Relaxed point defects in Pb2Ti3O8 (C2/m)

Each is one defect in a periodic cell, named by the atoms that it adds and removes. Nearby atoms may have rearranged, and its site needn't be the most stable one. Unless it was free, the lattice is the bulk crystal's, which may come from another functional.

One interstitial Na atom (NaO40Pb10Ti15, charge +1), loosely relaxed in r2SCAN+rVV10:
66
Lattice="-7.8605 -2.9997 4.7954 2.5994 -2.9997 9.6758 -6.1068 8.9991 -0.0283" pbc="T T T"
O -1.335 1.323 0.569
O -5.734 3.016 1.906
O -5.731 6.007 2.263
Ti -0.933 1.552 2.433
Ti -6.988 4.566 2.43
Ti -7.007 7.431 2.388
O -2.175 3.001 2.624
O -8.267 5.991 2.553
O -2.153 -0.012 2.939
Pb -4.043 3.03 4.034
Pb -10.149 5.987 3.973
O -6.556 -1.648 4.3
O -6.573 1.661 4.283
O -6.591 4.375 4.302
O -0.505 -1.384 4.356
Ti -7.838 -3.009 4.846
Na -7.919 0.004 4.803
Ti -1.719 -0.013 4.844
Ti -7.938 3.028 4.798
O -9.214 4.371 5.337
O -3.147 -1.337 5.39
O -3.129 1.345 5.377
O -9.212 1.67 5.355
O -3.065 4.639 5.369
Pb -11.711 3.018 5.637
Pb -5.613 5.989 5.634
Pb -5.229 0.017 5.7
O -7.515 3.031 6.744
O -7.5 -3.024 6.765
O -1.384 0 6.773
O -7.519 -0.008 7.032
O -7.504 6.004 7.041
Ti -8.758 1.437 7.245
Ti -2.648 1.617 7.246
Ti -8.739 4.517 7.248
Ti -2.677 -1.611 7.258
Ti -2.639 4.484 7.265
O -3.906 3.006 7.442
O -3.925 -2.999 7.461
O -3.91 0.007 7.744
O -10.013 3.006 7.727
O -3.875 5.979 7.748
Pb -0.138 -0.011 8.796
Pb -5.805 -3.024 8.883
Pb -5.804 3.014 8.862
O -8.353 -1.642 9.144
O -2.159 -1.336 9.137
O -2.149 1.339 9.128
O -8.314 1.642 9.12
O -8.321 4.36 9.118
Ti -9.629 2.985 9.647
Ti -3.577 0.013 9.68
O -4.796 -1.359 10.164
O -4.797 1.38 10.167
O -10.919 4.356 10.164
O -4.81 4.623 10.193
Pb -7.353 0.01 10.448
Pb -1.251 -3.026 10.489
O -9.239 2.985 11.566
O -3.108 -2.999 11.911
O -9.235 -0.004 11.858
Ti -4.398 -4.433 12.065
Ti -4.353 -1.55 12.089
O -5.626 -2.989 12.254
O -5.652 0.024 12.552
O -10.052 1.635 13.949

One interstitial Cl atom (ClO40Pb10Ti15, charge -1), loosely relaxed in r2SCAN+rVV10:
66
Lattice="-7.8605 -2.9997 4.7954 2.5994 -2.9997 9.6758 -6.1068 8.9991 -0.0283" pbc="T T T"
O -1.053 1.442 0.614
Cl -3.612 2.833 1.443
O -5.832 5.915 2.163
Ti -7.141 4.557 2.339
Ti -7.062 7.43 2.346
O -8.369 6.079 2.433
O -2.027 0.044 2.899
Pb -10.2 5.955 4.008
O -6.638 1.663 4.185
Pb -3.886 3.072 4.155
O -6.816 4.406 4.217
O -6.376 -1.668 4.284
O -0.509 -1.511 4.32
Ti -8.01 2.935 4.74
Ti -7.694 -2.979 4.88
Ti -1.706 -0.056 4.851
O -3.117 -1.311 5.283
O -2.921 1.395 5.294
O -9.342 4.2 5.332
O -9.086 1.482 5.433
Pb -5.483 0.087 5.495
Pb -11.752 2.828 5.614
Pb -5.734 5.867 5.574
O -7.444 3.061 6.665
O -7.348 -3.072 6.77
O -1.439 -0.043 6.786
O -7.557 6 6.934
O -7.226 -0.013 7.081
Ti -2.74 -1.618 7.195
Ti -2.592 1.547 7.246
Ti -8.825 4.478 7.17
O -3.986 -3.064 7.274
Ti -8.521 -1.458 7.327
Ti -8.498 1.415 7.305
O -3.87 3.04 7.285
Ti -2.578 4.413 7.28
O -4.03 0.009 7.611
O -9.899 2.912 7.756
O -3.759 5.99 7.758
O -9.538 0 7.976
Pb -5.783 3.14 8.77
Pb -5.813 -3.179 8.85
Pb 0.468 -0.088 8.86
O -8.307 4.452 9.046
O -2.531 -1.461 9.057
O -2.48 1.369 9.116
O -7.943 1.838 9.13
O -8.04 -1.885 9.163
Ti -3.812 -0.016 9.498
Ti -9.398 3.005 9.685
O -5.067 -1.373 10.104
O -5.094 1.348 10.071
O -10.621 1.585 10.18
O -10.783 4.279 10.186
O -4.729 4.715 10.168
Pb -1.256 -2.882 10.431
Pb -7.295 -0.039 10.456
O -3.506 0.038 11.515
O -9.078 3.007 11.599
O -3.088 -2.933 11.842
Ti -4.315 -4.487 12.048
Ti -4.417 -1.574 12.026
O -9.187 -0.07 12.019
O -5.59 -3.096 12.187
O -5.877 -0.065 12.561
O -9.974 1.606 13.979

One interstitial Cl atom (ClO40Pb10Ti15, charge +1), loosely relaxed in r2SCAN+rVV10:
66
Lattice="-7.8605 -2.9997 4.7954 2.5994 -2.9997 9.6758 -6.1068 8.9991 -0.0283" pbc="T T T"
O -1.367 1.357 0.459
O -5.675 3.006 1.882
O -5.747 6.008 2.167
Ti -6.98 4.525 2.324
Ti -7.034 7.397 2.342
Ti -0.933 1.578 2.359
O -2.187 3.026 2.5
O -8.276 5.945 2.469
O -2.228 -0.01 2.814
Pb -10.128 5.951 3.943
Pb -4.045 3.032 3.993
O -0.609 -1.4 4.242
O -6.556 4.358 4.232
O -6.583 -1.667 4.282
O -6.521 1.66 4.27
Ti -1.949 0.004 4.696
Ti -7.881 2.991 4.722
O -3.147 -1.381 5.345
O -3.171 1.334 5.318
O -9.147 1.646 5.28
O -9.133 4.367 5.315
O -3.072 4.681 5.309
Pb -5.641 5.959 5.524
Pb -5.581 -0.019 5.626
Pb -11.723 3.008 5.554
O -1.369 0.003 6.648
O -7.565 -3.007 6.68
O -7.446 2.984 6.691
Cl -5.431 -3.012 7.03
O -7.517 -0.025 7.012
O -7.426 5.992 7.013
Ti -2.48 -1.476 7.196
Ti -8.763 1.426 7.178
Ti -2.651 1.576 7.218
Ti -8.592 4.463 7.189
Ti -2.649 4.452 7.193
O -3.907 2.999 7.356
O -3.78 -3.008 7.515
O -3.842 -0.027 7.692
O -9.953 3.019 7.655
O -3.896 6.013 7.661
Pb 0.365 0.032 8.817
Pb -5.773 2.942 8.816
O -8.485 -1.608 9.045
O -2.073 -1.301 9.064
O -2.2 1.38 9.065
O -8.343 1.611 9.065
O -8.217 4.293 9.067
Ti -3.478 -0.041 9.602
Ti -9.638 3.036 9.579
Ti -3.6 5.976 9.553
Pb -6.246 -2.984 9.726
O -4.779 1.307 10.126
O -10.819 4.407 10.134
O -4.888 4.64 10.111
O -4.659 -1.422 10.157
Pb -1.185 -3.005 10.4
Pb -7.445 0.034 10.363
O -9.222 2.982 11.533
O -9.243 0.012 11.791
O -3.021 -3.02 11.963
Ti -4.267 -4.462 12.09
Ti -4.249 -1.558 12.071
O -5.574 -2.994 12.184
O -5.609 -0.027 12.502
O -10.132 1.617 13.887

One interstitial Cl atom (ClO40Pb10Ti15, charge +3), loosely relaxed in r2SCAN+rVV10:
66
Lattice="-7.8605 -2.9997 4.7954 2.5994 -2.9997 9.6758 -6.1068 8.9991 -0.0283" pbc="T T T"
O -1.323 1.402 0.502
O -5.681 2.984 1.852
Cl -3.752 3.01 2.231
O -5.704 5.997 2.157
Ti -6.961 4.541 2.355
Ti -6.959 7.424 2.353
O -8.188 5.939 2.641
O -2.037 3.018 2.658
O -2.156 0.017 2.824
O -8.082 2.96 2.948
Pb -10.087 5.916 3.981
O -6.548 -1.78 4.226
O -0.513 -1.322 4.257
O -6.233 1.683 4.349
O -6.234 4.267 4.362
Ti -1.851 -0.018 4.693
Pb -4.503 2.991 4.809
Ti -7.838 2.964 4.854
O -3.26 1.328 5.241
O -3.221 4.635 5.226
O -3.081 -1.403 5.304
O -8.977 1.566 5.309
O -8.963 4.377 5.293
Pb -11.752 2.984 5.519
Pb -5.546 -0.228 5.638
Pb -5.561 6.172 5.644
O -7.498 -3.008 6.68
O -1.501 0.072 6.685
O -7.387 2.971 6.779
O -7.415 -0.044 7.123
O -4.093 2.985 7.111
O -7.442 6.024 7.091
Ti -2.613 -1.58 7.213
Ti -8.633 -1.507 7.212
Ti -2.665 1.519 7.209
Ti -2.689 4.454 7.226
Ti -8.675 4.563 7.245
Ti -8.565 1.463 7.261
O -3.865 -3.04 7.379
O -9.93 2.973 7.628
O -3.982 -0.049 7.696
O -3.965 6.006 7.678
Pb -5.73 -2.993 8.809
Pb 0.377 0.037 8.835
Pb -5.798 2.956 8.861
O -8.371 -1.653 9.104
O -2.216 -1.307 9.084
O -2.383 1.435 9.071
O -8.293 1.628 9.141
O -8.323 4.314 9.106
Ti -3.585 -0.043 9.538
Ti -9.682 2.994 9.522
Ti -3.643 5.997 9.568
O -10.903 4.365 10.115
O -4.782 -1.411 10.226
O -4.855 1.297 10.246
O -4.91 4.653 10.182
Pb -1.183 -2.971 10.427
Pb -7.416 -0.052 10.464
O -9.335 2.877 11.502
O -9.346 -0.023 11.805
O -3.072 -3.058 11.897
Ti -4.316 -4.482 12.059
Ti -4.312 -1.617 12.053
O -5.559 -3.002 12.325
O -10.276 1.512 13.864

One interstitial Cl atom (ClO40Pb10Ti15, atomic moments summing to 0.9 μB), loosely relaxed in r2SCAN+rVV10:
66
Lattice="-7.8605 -2.9997 4.7954 2.5994 -2.9997 9.6758 -6.1068 8.9991 -0.0283" pbc="T T T"
O -1.141 1.419 0.589
Cl -3.598 2.925 1.666
O -5.808 5.925 2.154
Ti -7.099 4.556 2.34
Ti -7.048 7.423 2.345
O -8.338 6.042 2.467
O -2.045 0.017 2.895
Pb -10.181 5.976 4.003
O -6.638 1.634 4.195
O -6.751 4.382 4.217
O -6.447 -1.658 4.274
O -0.48 -1.474 4.308
Pb -4.062 3.048 4.374
Ti -7.987 2.945 4.725
Ti -7.764 -2.985 4.827
Ti -1.721 -0.051 4.833
O -3.084 -1.33 5.309
O -2.916 1.382 5.324
O -9.279 4.256 5.324
O -9.126 1.523 5.393
Pb -5.52 0.04 5.517
Pb -11.731 2.893 5.597
Pb -5.708 5.91 5.573
O -7.384 -3.059 6.742
O -7.44 3.017 6.662
O -1.397 -0.043 6.78
O -7.517 5.997 6.97
O -7.284 -0.017 7.068
Ti -2.678 -1.599 7.223
Ti -8.807 4.506 7.174
O -3.941 -3.047 7.327
Ti -8.532 -1.49 7.285
Ti -8.523 1.454 7.258
Ti -2.55 1.535 7.266
O -3.851 3.02 7.292
O -3.984 -0.002 7.625
O -9.898 2.944 7.733
O -3.795 5.98 7.732
O -9.682 -0.016 7.822
Pb -5.807 -3.153 8.834
Pb 0.427 -0.071 8.845
Pb -5.773 3.095 8.761
O -8.096 -1.812 9.127
O -2.421 -1.411 9.094
O -2.404 1.345 9.139
O -8.026 1.758 9.098
O -8.266 4.412 9.062
Ti -3.784 -0.021 9.512
Ti -9.433 3.005 9.668
O -5.028 -1.386 10.102
O -5.05 1.341 10.086
O -10.643 1.582 10.173
O -10.81 4.285 10.157
O -4.767 4.687 10.16
Pb -1.245 -2.923 10.434
Pb -7.285 -0.035 10.455
O -3.425 0.005 11.495
O -9.106 3.017 11.587
O -3.114 -2.96 11.834
Ti -4.338 -4.489 12.036
Ti -4.42 -1.592 12.023
O -9.165 -0.056 12.019
Ti -10.427 1.412 12.07
O -5.629 -3.087 12.185
O -5.817 -0.055 12.538
O -10.007 1.625 13.966

One interstitial Cl atom (ClO40Pb10Ti15, charge +2, atomic moments summing to 0.9 μB), loosely relaxed in r2SCAN+rVV10:
66
Lattice="-7.8605 -2.9997 4.7954 2.5994 -2.9997 9.6758 -6.1068 8.9991 -0.0283" pbc="T T T"
O -1.309 1.383 0.516
O -5.727 2.981 1.862
Cl -3.722 3.003 2.204
O -5.722 5.986 2.175
Ti -6.991 4.557 2.363
Ti -6.971 7.424 2.364
O -8.231 5.97 2.579
O -2.038 3.004 2.677
O -2.132 0.009 2.849
Pb -10.119 5.964 3.975
O -6.554 -1.718 4.241
O -0.495 -1.354 4.271
O -6.458 1.635 4.29
O -6.473 4.323 4.292
Ti -1.831 0.002 4.744
Ti -7.935 2.975 4.774
Pb -4.511 3 4.821
O -3.072 -1.385 5.314
O -3.13 1.335 5.308
O -9.106 1.587 5.317
O -9.108 4.349 5.298
O -3.071 4.624 5.299
Pb -5.587 -0.154 5.602
Pb -11.717 2.98 5.559
Pb -5.623 6.112 5.608
O -7.479 -3.013 6.694
O -1.432 0.023 6.718
O -7.424 2.974 6.711
O -7.46 6.009 7.042
O -7.424 -0.034 7.08
Ti -2.623 -1.57 7.214
Ti -8.624 -1.523 7.211
Ti -8.575 1.485 7.228
Ti -2.604 1.523 7.246
Ti -2.604 4.437 7.245
Ti -8.711 4.56 7.231
O -3.959 2.985 7.255
O -3.878 -3.032 7.384
O -3.94 -0.033 7.693
O -9.937 2.967 7.656
O -3.913 5.989 7.686
Pb -5.743 -3.025 8.825
Pb 0.352 -0.006 8.828
Pb -5.774 2.977 8.843
O -8.313 -1.676 9.096
O -2.233 -1.35 9.097
O -2.305 1.38 9.111
O -8.244 1.642 9.106
O -8.302 4.331 9.082
Ti -3.591 -0.043 9.56
Ti -9.636 2.969 9.56
Ti -3.599 5.991 9.577
O -10.882 4.346 10.117
O -4.821 -1.396 10.189
O -4.858 1.314 10.195
O -4.86 4.644 10.167
Pb -1.211 -2.992 10.437
Pb -7.349 -0.046 10.439
O -9.259 2.931 11.531
O -3.092 -3.038 11.886
O -9.244 -0.03 11.87
Ti -4.338 -4.484 12.041
Ti -4.354 -1.622 12.06
O -5.607 -3.025 12.256
O -5.598 -0.033 12.554
O -10.161 1.579 13.9

One interstitial C atom (CO40Pb10Ti15, charge +2), loosely relaxed in r2SCAN+rVV10:
66
Lattice="-7.8605 -2.9997 4.7954 2.5994 -2.9997 9.6758 -6.1068 8.9991 -0.0283" pbc="T T T"
O -1.272 1.48 0.563
C -2.137 2.411 0.755
O -5.705 3.028 1.871
O -2.198 2.783 2.024
O -5.736 6.032 2.185
Ti -6.965 4.544 2.368
Ti -7.043 7.421 2.434
O -8.256 5.986 2.573
O -2.108 0.057 2.894
Pb -4.164 3 3.933
Pb -10.153 5.885 3.988
O -6.524 -1.715 4.29
O -0.554 -1.367 4.324
O -6.332 1.709 4.263
O -6.373 4.37 4.277
Ti -1.938 -0.058 4.828
Ti -7.694 3.042 4.813
O -3.19 -1.395 5.313
O -3.215 1.321 5.334
O -8.94 1.66 5.302
O -9.015 4.359 5.33
O -3.2 4.657 5.347
Pb -5.577 -0.05 5.632
Pb -11.776 2.925 5.623
Pb -5.633 6.063 5.678
O -1.524 -0.075 6.745
O -7.436 -2.968 6.775
O -7.378 2.957 6.812
Ti -2.703 4.423 7.142
O -7.545 6 7.093
O -7.472 -0.019 7.155
Ti -8.576 1.564 7.153
Ti -2.857 1.572 7.213
Ti -8.824 4.583 7.218
Ti -2.68 -1.568 7.262
O -3.983 -3.059 7.386
Ti -8.487 -1.574 7.424
O -4.039 3.007 7.422
O -9.971 2.931 7.641
O -4.008 -0.004 7.733
O -3.891 5.971 7.765
Pb -5.756 -3.018 8.942
Pb -5.821 3.051 8.941
O -2.346 -1.401 9.113
O -2.288 1.35 9.09
O -8.44 1.545 9.105
O -8.393 4.328 9.118
O -8.366 -1.629 9.245
Ti -3.577 -0.004 9.635
Ti -9.657 2.957 9.605
O -4.856 -1.352 10.246
O -4.85 1.365 10.205
O -10.941 4.333 10.186
O -4.831 4.74 10.22
Pb -1.309 -3.003 10.392
Pb -7.391 0.057 10.509
O -9.267 2.896 11.528
O -9.376 -0.047 11.796
O -3.086 -3.04 11.881
Ti -4.378 -4.461 12.09
Ti -4.314 -1.586 12.081
O -5.563 -3.013 12.323
O -5.563 0.008 12.621
Pb -7.666 -2.281 13.207
O -10.086 1.555 13.95
Ti -11.268 2.875 14.397

One interstitial C atom (CO40Pb10Ti15, charge +4), loosely relaxed in r2SCAN+rVV10:
66
Lattice="-7.8605 -2.9997 4.7954 2.5994 -2.9997 9.6758 -6.1068 8.9991 -0.0283" pbc="T T T"
O -1.337 1.136 0.52
O -5.765 6.021 1.747
O -5.731 3.097 1.937
O -2.227 2.924 2.497
Ti -6.982 4.425 2.659
O -8.077 6.017 2.719
Ti -6.956 7.584 2.684
O -2.117 -0.084 2.949
Pb -10.078 6.071 3.913
Pb -4.064 2.965 4.019
O -6.604 1.621 4.238
O -6.508 -1.568 4.28
O -0.281 -1.34 4.396
O -6.448 4.344 4.357
Ti -7.635 -2.919 4.773
Ti -7.922 2.872 4.83
Ti -1.75 0.137 4.956
O -9.25 1.609 5.233
O -9.159 4.361 5.255
O -3.105 4.645 5.333
O -3.02 -1.33 5.355
O -3.051 1.376 5.404
Pb -11.378 3.034 5.398
Pb -5.582 0.062 5.642
Pb -5.525 6.001 5.795
O -7.492 -3.055 6.74
O -7.556 2.935 6.667
O -1.334 -0.026 6.779
O -7.565 -0.017 6.936
O -7.524 5.975 7.042
Ti -8.755 -1.457 7.143
Ti -8.849 4.618 7.147
Ti -2.644 -1.548 7.177
Ti -8.907 1.37 7.179
Ti -2.61 4.443 7.219
Ti -2.66 1.605 7.323
O -3.946 -2.97 7.373
O -3.872 3.023 7.454
O -10.072 2.966 7.623
O -3.818 0.002 7.802
O -3.833 6.047 7.756
Pb -6.248 2.941 8.512
Pb 0.331 -0.164 8.802
Pb -5.791 -2.858 8.863
O -8.377 1.613 9.011
O -8.325 4.288 9.005
O -8.34 -1.597 9.074
O -2.06 1.323 9.129
O -2.129 -1.427 9.195
Ti -9.722 2.991 9.563
Ti -3.26 -0.082 9.677
O -4.521 1.869 10.091
O -4.532 4.141 10.066
O -10.963 4.378 10.09
O -4.803 -1.158 10.18
Pb -7.426 0.026 10.407
C -4.057 3.014 10.436
Pb -1.25 -3.14 10.457
O -9.248 3.046 11.463
O -3.121 -2.974 11.804
O -9.214 0.016 11.856
Ti -4.378 -4.444 11.968
Ti -4.39 -1.591 12.012
O -5.644 -2.982 12.145
O -5.642 0.084 12.537
O -9.954 1.701 13.874

One interstitial C atom (CO40Pb10Ti15), loosely relaxed in r2SCAN+rVV10:
66
Lattice="-7.8605 -2.9997 4.7954 2.5994 -2.9997 9.6758 -6.1068 8.9991 -0.0283" pbc="T T T"
O -1.576 1.366 0.493
O -5.64 3.122 1.934
O -5.91 6.028 2.098
Ti -6.966 4.415 2.347
Ti -0.985 1.589 2.389
Ti -7.311 7.265 2.377
O -2.197 3.106 2.604
O -8.45 5.887 2.601
O -2.141 0.01 2.827
Pb -4.073 3.021 4.061
O -0.53 -1.363 4.174
Pb -10.22 5.958 4.154
O -6.836 -1.673 4.33
O -6.559 4.388 4.264
O -6.532 1.664 4.36
Ti -1.771 -0.007 4.809
Ti -7.839 3.044 4.852
O -3.127 1.293 5.291
O -9.169 1.71 5.34
O -3.019 4.694 5.267
O -3.018 -1.412 5.372
O -9.118 4.411 5.39
Pb -5.594 6.063 5.491
Pb -5.668 -0.068 5.583
Pb -11.838 3.132 5.603
C -7.252 -2.824 6.439
O -6.187 -3.38 6.685
O -1.334 0.06 6.68
O -7.425 3.033 6.739
O -7.509 0.059 6.974
O -7.363 6.03 7.024
Ti -8.771 1.44 7.185
Ti -2.71 1.562 7.16
O -3.966 2.973 7.224
Ti -2.687 4.421 7.211
Ti -2.521 -1.571 7.253
Ti -8.66 4.56 7.293
O -3.967 6.006 7.523
O -3.735 -2.957 7.637
O -3.859 0.005 7.735
O -9.918 3.079 7.747
Pb 0.256 0.144 8.816
Pb -5.89 2.887 8.766
O -8.409 -1.613 9.04
Pb -5.667 -2.94 9.087
O -2.001 -1.21 9.092
O -2.227 1.461 9.084
O -8.228 1.624 9.131
O -8.108 4.299 9.127
Ti -3.949 5.983 9.441
Ti -3.416 0.06 9.616
Ti -9.536 2.978 9.655
O -4.864 1.248 10.168
O -10.717 4.431 10.152
O -5.099 4.657 10.191
O -4.478 -1.44 10.252
Pb -7.408 -0.056 10.43
Pb -1.295 -2.939 10.515
O -9.238 2.978 11.626
O -9.274 0.01 11.797
Ti -4.341 -4.492 12.113
Ti -4.372 -1.627 12.144
O -3.081 -3.06 12.156
O -5.645 -2.979 12.165
O -5.603 -0.058 12.567
O -10.384 1.555 13.864

One interstitial C atom (CO40Pb10Ti15, charge -2), loosely relaxed in r2SCAN+rVV10:
66
Lattice="-7.8605 -2.9997 4.7954 2.5994 -2.9997 9.6758 -6.1068 8.9991 -0.0283" pbc="T T T"
O -1.447 1.367 0.431
O -5.681 2.962 1.934
O -5.68 5.78 2.259
Ti -7.073 4.599 2.414
Ti -6.756 7.509 2.422
O -2.262 3.049 2.58
O -8.24 6.029 2.604
O -2.114 -0.029 2.88
Pb -4.098 2.989 4.014
Pb -10.083 6.032 3.993
O -6.638 -1.622 4.173
O -0.388 -1.296 4.327
O -6.572 1.597 4.338
O -6.586 4.334 4.31
Ti -1.792 0.066 4.779
Ti -7.825 2.981 4.868
O -3.173 1.298 5.336
O -9.201 1.679 5.33
O -9.161 4.407 5.334
O -3.104 4.674 5.281
O -3.01 -1.402 5.365
Pb -5.709 -0.126 5.648
Pb -11.724 3.113 5.573
Pb -5.585 6.002 5.57
C -7.282 -2.815 6.698
O -1.407 0.054 6.741
O -7.467 3.08 6.735
O -12.68 5.048 6.817
O -7.538 0.103 7.005
Ti -8.657 -1.557 7.111
O -7.438 6.03 7.063
Ti -2.609 -1.554 7.245
Ti -8.896 1.378 7.214
Ti -2.733 1.52 7.22
Ti -2.635 4.426 7.184
Ti -8.721 4.564 7.22
O -3.959 3.003 7.348
O -3.861 -2.953 7.501
O -3.974 6.048 7.598
O -10.008 3.07 7.674
O -3.878 0.003 7.751
Pb 0.296 0.106 8.809
Pb -5.784 2.952 8.858
Pb -5.769 -2.897 8.958
O -8.45 -1.544 9.141
O -2.23 1.414 9.101
O -8.363 1.641 9.099
O -8.281 4.357 9.111
O -2.107 -1.301 9.152
Ti 2.397 -2.974 9.515
Ti -9.645 3.022 9.597
Ti -3.416 0.032 9.729
O -10.917 4.385 10.083
O -4.732 -1.306 10.21
O -4.796 1.352 10.192
O -4.773 4.6 10.161
Pb -7.423 0.016 10.393
Pb -1.237 -3 10.494
O -9.265 2.998 11.512
O -9.275 0 11.787
O -3.118 -2.988 11.886
Ti -4.369 -4.401 12.021
Ti -4.409 -1.509 12.072
O -5.665 -2.972 12.163
O -5.641 -0.051 12.573
O -10.168 1.668 13.809

One interstitial C atom (CO40Pb10Ti15, charge -1, atomic moments summing to 0.7 μB), loosely relaxed in r2SCAN+rVV10:
66
Lattice="-7.8605 -2.9997 4.7954 2.5994 -2.9997 9.6758 -6.1068 8.9991 -0.0283" pbc="T T T"
O -1.422 1.364 0.458
O -5.673 2.982 1.947
O -5.7 5.81 2.242
Ti -7.065 4.589 2.399
Ti -6.819 7.486 2.396
O -2.262 3.035 2.569
O -8.253 6.023 2.576
O -2.182 -0.022 2.891
Pb -4.1 3.003 4.028
Pb -10.096 6.023 3.989
O -6.665 -1.634 4.199
O -0.429 -1.313 4.289
O -6.581 1.607 4.344
O -6.606 4.346 4.305
Ti -1.821 0.022 4.77
Ti -7.854 3 4.861
O -3.142 1.314 5.334
O -9.242 1.691 5.319
O -9.17 4.409 5.342
O -3.098 4.674 5.299
O -3.026 -1.402 5.368
Pb -5.594 6.016 5.549
Pb -11.719 3.095 5.562
Pb -5.718 -0.101 5.662
C -7.295 -2.795 6.715
O -1.392 0.038 6.731
O -7.505 3.054 6.736
O -12.731 5.114 6.818
O -7.561 0.115 7.002
Ti -8.736 -1.497 7.149
O -7.443 6.018 7.056
Ti -8.894 1.407 7.196
Ti -2.708 1.5 7.216
Ti -2.613 4.405 7.176
Ti -8.733 4.571 7.237
Ti -2.599 -1.555 7.259
O -3.929 2.988 7.358
O -3.866 -2.948 7.519
O -4.007 6.041 7.606
O -10.024 3.063 7.69
O -3.86 0.008 7.759
Pb 0.305 0.082 8.789
Pb -5.765 2.956 8.844
Pb -5.706 -2.913 9.032
O -8.422 -1.583 9.084
O -2.091 -1.3 9.148
O -2.175 1.404 9.107
O -8.372 1.629 9.101
O -8.28 4.346 9.113
Ti -3.712 6.026 9.418
Ti -9.621 3.007 9.606
Ti -3.386 0.043 9.735
O -10.897 4.385 10.111
O -4.682 -1.315 10.214
O -4.783 1.35 10.178
O -4.782 4.62 10.16
Pb -7.407 -0.006 10.366
Pb -1.21 -3.011 10.486
O -9.261 2.996 11.531
O -9.253 -0.003 11.786
O -3.088 -2.989 11.921
Ti -4.326 -4.382 12.012
Ti -4.392 -1.497 12.096
O -5.634 -2.967 12.15
O -5.643 -0.053 12.561
O -10.178 1.673 13.815

One interstitial C atom (CO40Pb10Ti15, charge +1, atomic moments summing to 0.7 μB), loosely relaxed in r2SCAN+rVV10:
66
Lattice="-7.8605 -2.9997 4.7954 2.5994 -2.9997 9.6758 -6.1068 8.9991 -0.0283" pbc="T T T"
O -1.536 1.359 0.487
O -5.639 3.135 1.944
O -5.928 6.036 2.102
Ti -6.972 4.426 2.342
Ti -1.081 1.66 2.389
Ti -7.346 7.26 2.378
O -2.239 3.098 2.597
O -8.479 5.881 2.578
O -2.173 0.018 2.817
Pb -4.111 3.042 4.089
Pb -10.229 5.953 4.148
O -0.555 -1.361 4.164
O -6.8 -1.686 4.331
O -6.587 4.396 4.267
O -6.539 1.67 4.369
Ti -1.787 -0.006 4.795
Ti -7.867 3.052 4.833
O -3.138 1.303 5.292
O -9.209 1.715 5.336
O -3.02 4.699 5.29
O -3.04 -1.403 5.371
O -9.128 4.407 5.402
Pb -5.608 6.073 5.482
Pb -5.658 -0.046 5.587
Pb -11.842 3.083 5.595
C -7.195 -2.849 6.487
O -6.138 -3.359 6.695
O -1.339 0.057 6.664
O -7.448 2.985 6.738
O -7.58 0.012 6.946
O -7.378 6.021 7.016
Ti -2.529 -1.565 7.248
Ti -8.765 1.495 7.168
Ti -2.717 1.548 7.153
O -3.96 2.972 7.239
Ti -2.669 4.404 7.202
Ti -8.671 4.571 7.299
O -3.993 6.026 7.543
O -3.738 -2.96 7.658
O -3.854 0.012 7.74
O -9.93 3.059 7.752
Pb 0.266 0.128 8.781
Pb -5.862 2.899 8.781
O -8.422 -1.609 9.008
O -1.987 -1.205 9.079
O -2.201 1.449 9.087
O -8.231 1.603 9.118
O -8.106 4.283 9.12
Pb -5.65 -2.943 9.171
Ti -3.896 6 9.399
Ti -3.398 0.058 9.627
Ti -9.515 2.959 9.658
O -4.856 1.241 10.163
O -10.685 4.426 10.165
O -5.038 4.679 10.194
O -4.444 -1.448 10.262
Pb -7.409 -0.073 10.417
Pb -1.287 -2.942 10.498
O -9.23 2.964 11.63
O -9.272 0.006 11.803
Ti -4.29 -4.473 12.104
O -3.051 -3.054 12.175
O -5.612 -2.984 12.153
Ti -4.356 -1.616 12.158
O -5.605 -0.07 12.562
O -10.376 1.573 13.87

One interstitial C atom (CO40Pb10Ti15, charge +3, atomic moments summing to 0.7 μB), loosely relaxed in r2SCAN+rVV10:
66
Lattice="-7.8605 -2.9997 4.7954 2.5994 -2.9997 9.6758 -6.1068 8.9991 -0.0283" pbc="T T T"
O -1.027 1.311 0.697
O -5.755 2.991 1.891
O -5.719 5.936 2.341
Ti -6.912 4.474 2.372
Ti -1.052 1.713 2.512
O -8.295 5.939 2.511
Ti -7.087 7.265 2.5
O -2.264 3.046 2.573
O -2.059 -0.018 2.879
Pb -10.243 6.014 3.906
Pb -4.149 2.974 4.055
O -6.495 -1.593 4.185
O -6.692 1.617 4.253
O -6.633 4.302 4.283
O -0.462 -1.374 4.353
Ti -8.025 3.007 4.68
Ti -1.844 0.01 4.784
O -9.249 1.635 5.301
O -9.274 4.371 5.303
O -3.175 4.622 5.33
O -3.096 -1.368 5.355
O -3.078 1.341 5.356
Pb -5.692 0.07 5.628
Pb -11.734 2.927 5.562
Pb -5.67 5.9 5.654
C -5.246 -2.989 6.486
O -6.487 -2.958 6.62
O -7.55 3.036 6.732
O -1.348 -0.056 6.765
O -7.652 5.981 7.04
O -7.544 0.057 7.13
Ti -2.543 -1.401 7.189
Ti -8.762 1.502 7.215
Ti -8.721 4.446 7.154
Ti -2.669 1.594 7.257
O -4.347 -3.016 7.363
O -3.902 3 7.466
O -10.09 2.998 7.621
O -3.892 -0.002 7.688
O -3.941 5.993 7.776
Pb 0.383 -0.11 8.948
Pb -5.655 3.127 8.962
O -8.352 -1.626 9.137
O -2.323 -1.431 9.119
O -2.172 1.293 9.086
O -8.426 1.721 9.078
O -8.601 4.472 9.062
Pb -6.158 -2.976 9.329
Ti -9.809 3.015 9.528
Ti -3.568 -0.021 9.6
O -4.771 1.422 10.131
O -4.903 -1.266 10.186
O -11.123 4.273 10.175
O -4.473 4.664 10.346
Pb -1.368 -3.039 10.371
Pb -7.373 0.14 10.38
O -9.308 3.014 11.47
O -3.182 -2.98 11.776
O -9.255 -0.001 11.786
Ti -4.388 -4.431 12.005
Ti -4.45 -1.559 12.044
Ti -10.45 1.44 11.965
O -5.715 -2.998 12.161
O -5.718 0.015 12.496
O -9.94 1.666 13.822
Ti -11.243 3.002 14.311
